Relaxed structures from a DFT study of 4H-SiC (P63mc) with Sn on 1.56% of the C sites (7.6×10²⁰ cm⁻³); periodic array of neutral dopants, site beside 4 Si (hexagonal), at the undoped r2SCAN lattice

They can include metastable forms, forms that only their symmetry keeps from distorting, and reference structures, such as a clean host or a free molecule. Many lattices were held, and may come from another functional.

A doped cell (63 C, 64 Si and 1 Sn atoms), relaxed in r2SCAN on the undoped crystal's lattice:
128
Lattice="0 0 10.0772 12.3113 0 0 -6.1556 10.6619 0" pbc="T T T"
Si 3.09 0.004 0.008
Si 6.144 0.004 0.008
Si -1.539 2.664 0.003
Si 1.549 2.674 0.008
Si 4.617 2.665 0.003
Si 7.685 2.674 0.008
Si -3.078 5.331 0.002
Si 0.001 5.331 0.002
Si 3.076 5.318 0.008
Si 6.158 5.318 0.008
Si -4.618 7.997 0.003
Si -1.539 7.997 0.002
Si 1.54 7.997 0.003
C 0.055 0.032 1.789
C 9.179 0.032 1.789
C 4.617 7.933 1.789
C 3.087 0.003 1.889
C 6.146 0.003 1.889
C 1.546 2.672 1.889
C 4.617 2.665 1.888
C 7.688 2.672 1.889
C 10.772 2.662 1.897
C -3.078 5.331 1.89
C 0 5.331 1.89
C 3.076 5.322 1.889
C 6.158 5.322 1.889
C -1.539 7.996 1.89
C 1.542 7.998 1.897
C 7.692 7.998 1.897
Si 4.617 9.773 2.118
Si 0.013 1.78 2.51
Si 3.081 1.779 2.52
Si 6.152 1.779 2.52
Si 9.221 1.78 2.51
Si -1.539 4.443 2.523
Si 1.539 4.443 2.523
Si 4.617 4.438 2.52
Si 7.695 4.443 2.523
Si -3.077 7.108 2.523
Si 0 7.108 2.523
Si 3.082 7.095 2.51
Si 6.152 7.095 2.51
Si -4.608 9.783 2.51
Si -1.539 9.773 2.523
Si 1.53 9.783 2.51
C 3.086 1.782 4.417
C 6.148 1.782 4.417
C 0.053 1.861 4.411
C 9.18 1.861 4.411
C -1.539 4.447 4.416
C 1.533 4.446 4.412
C 4.617 4.433 4.417
C 7.701 4.446 4.412
C 3.032 7.02 4.411
C 6.202 7.02 4.411
C -3.074 7.106 4.416
C -0.004 7.106 4.416
C -4.517 9.777 4.411
C -1.539 9.767 4.412
C 1.439 9.777 4.411
Sn 4.617 9.773 4.406
Si 3.128 0.001 5.039
Si 6.106 0.001 5.039
Si -1.539 2.672 5.036
Si 1.564 2.708 5.039
Si 4.617 2.665 5.043
Si 7.669 2.708 5.039
Si -3.076 5.332 5.039
Si -0.001 5.332 5.039
Si 3.053 5.287 5.039
Si 6.18 5.287 5.039
Si -4.611 7.993 5.036
Si -1.539 7.995 5.039
Si 1.533 7.993 5.036
Si 0.312 0.18 5.174
Si 8.921 0.18 5.174
Si 4.617 7.636 5.174
C 3.09 0.003 6.929
C 6.143 0.003 6.929
C -1.539 2.669 6.922
C 1.548 2.675 6.929
C 4.617 2.665 6.933
C 7.686 2.675 6.929
C -3.078 5.331 6.929
C 0 5.331 6.929
C 3.074 5.319 6.929
C 6.16 5.319 6.929
C -4.614 7.995 6.922
C -1.539 7.996 6.929
C 1.536 7.995 6.922
C 0.057 0.033 7.02
C 9.177 0.033 7.02
C 4.617 7.931 7.02
Si 1.584 0.915 7.599
Si 4.617 0.891 7.567
Si 7.649 0.915 7.599
Si 10.772 0.902 7.56
Si 0.003 3.555 7.56
Si 3.08 3.553 7.567
Si 6.154 3.553 7.567
Si 9.23 3.555 7.56
Si -1.539 6.219 7.56
Si 1.54 6.216 7.56
Si 4.617 6.167 7.599
Si 7.694 6.216 7.56
Si -3.076 8.887 7.56
Si -0.002 8.887 7.56
Si 3.066 8.878 7.56
Si 6.168 8.878 7.56
C 10.772 0.895 9.442
C 3.072 8.882 9.442
C 6.161 8.882 9.442
C 1.584 0.914 9.456
C 4.617 0.891 9.456
C 7.65 0.914 9.456
C 0.002 3.552 9.456
C 3.08 3.553 9.456
C 6.153 3.553 9.456
C 9.232 3.552 9.456
C -1.539 6.219 9.455
C 1.541 6.219 9.456
C 4.617 6.168 9.456
C 7.692 6.219 9.456
C -3.078 8.887 9.456
C 0 8.887 9.456
Si 0.039 0.022 10.015
Si 9.195 0.022 10.015
Si 4.617 7.952 10.015

A doped cell (63 C, 64 Si and 1 Sn atoms), relaxed in r2SCAN on the undoped crystal's lattice:
128
Lattice="0 0 10.0772 12.3113 0 0 -6.1556 10.6619 0" pbc="T T T"
Si 6.156 0.002 0.001
Si 4.619 2.667 0.006
Si 7.693 2.667 0.006
Si 0 5.334 0.002
Si 3.08 5.33 0.001
Si 6.156 5.329 0.006
Si 9.231 5.33 0.001
Si -1.536 7.995 0.002
Si 1.536 7.995 0.002
Sn 0 0 1.845
C 3.177 0.004 1.888
C 6.156 0.006 1.882
C 9.134 0.004 1.888
C 1.592 2.75 1.888
C 4.621 2.668 1.893
C 7.691 2.668 1.893
C 10.719 2.75 1.888
C 0 5.338 1.89
C 3.083 5.328 1.882
C 6.156 5.326 1.893
C 9.228 5.328 1.882
C 4.57 7.908 1.888
C 7.741 7.908 1.888
C -1.532 7.993 1.89
C 1.532 7.993 1.89
Si 3.086 1.782 2.531
Si 6.156 1.778 2.521
Si 9.225 1.782 2.531
Si 4.617 4.442 2.521
Si 7.694 4.442 2.521
Si -1.567 4.484 2.515
Si 1.567 4.484 2.515
Si -3.056 7.063 2.515
Si 0 7.108 2.52
Si 3.056 7.063 2.515
Si 6.156 7.098 2.531
Si -1.489 9.777 2.515
Si 1.489 9.777 2.515
Si 0 2.13 2.646
Si -4.311 9.597 2.646
Si 4.311 9.597 2.646
C 3.074 1.775 4.425
C 6.156 1.776 4.417
C 9.237 1.775 4.425
C 4.616 4.443 4.417
C 7.695 4.443 4.417
C -1.543 4.457 4.41
C 1.543 4.457 4.41
C -3.067 7.097 4.41
C 0 7.108 4.414
C 3.067 7.097 4.41
C 6.156 7.112 4.425
C -1.524 9.77 4.41
C 1.524 9.77 4.41
C 0 1.842 4.498
C -4.56 9.741 4.498
C 4.56 9.741 4.498
Si 0 0 5.008
Si 6.156 0.001 5.045
Si 4.618 2.666 5.041
Si 7.694 2.666 5.041
Si -3.078 5.331 5.045
Si 0 5.336 5.039
Si 3.078 5.331 5.045
Si 6.156 5.33 5.041
Si -1.535 7.994 5.039
Si 1.535 7.994 5.039
Si -1.552 2.697 5.063
Si 1.552 2.697 5.063
Si -4.596 7.969 5.063
Si 4.596 7.969 5.063
Si -3.044 10.658 5.063
Si 3.044 10.658 5.063
C 0 0 6.915
C 6.156 0.001 6.931
C -1.552 2.692 6.926
C 1.552 2.692 6.926
C 4.62 2.667 6.93
C 7.692 2.667 6.93
C 0 5.333 6.928
C 3.079 5.33 6.931
C 6.156 5.328 6.93
C 9.232 5.33 6.931
C -4.6 7.972 6.926
C -1.537 7.995 6.928
C 1.537 7.995 6.928
C 4.6 7.972 6.926
C -3.048 10.66 6.926
C 3.048 10.66 6.926
Si 1.581 0.913 7.496
Si 10.73 0.913 7.496
Si 6.156 8.836 7.496
Si 4.626 0.894 7.568
Si 7.685 0.894 7.568
Si 0 3.558 7.558
Si 3.087 3.56 7.568
Si 6.156 3.554 7.563
Si 9.224 3.56 7.568
Si -1.539 6.219 7.56
Si 1.539 6.219 7.56
Si 4.616 6.208 7.568
Si 7.695 6.208 7.568
Si -3.074 8.883 7.558
Si 0 8.885 7.56
Si 3.074 8.883 7.558
C 1.596 0.921 9.355
C 10.716 0.921 9.355
C 6.156 8.819 9.355
C 4.624 0.892 9.456
C 7.687 0.892 9.456
C 0 3.556 9.454
C 3.085 3.558 9.456
C 6.156 3.554 9.457
C 9.227 3.558 9.456
C -1.54 6.219 9.454
C 1.54 6.219 9.454
C 4.616 6.211 9.456
C 7.695 6.211 9.456
C -3.076 8.884 9.454
C 0 8.886 9.454
C 3.076 8.884 9.454
Si 0 0 9.65
Si 3.087 0 10.07
Si 9.224 0 10.07
Si -1.543 2.673 10.07
Si 1.543 2.673 10.07
Si -4.612 7.988 10.07
Si 4.612 7.988 10.07
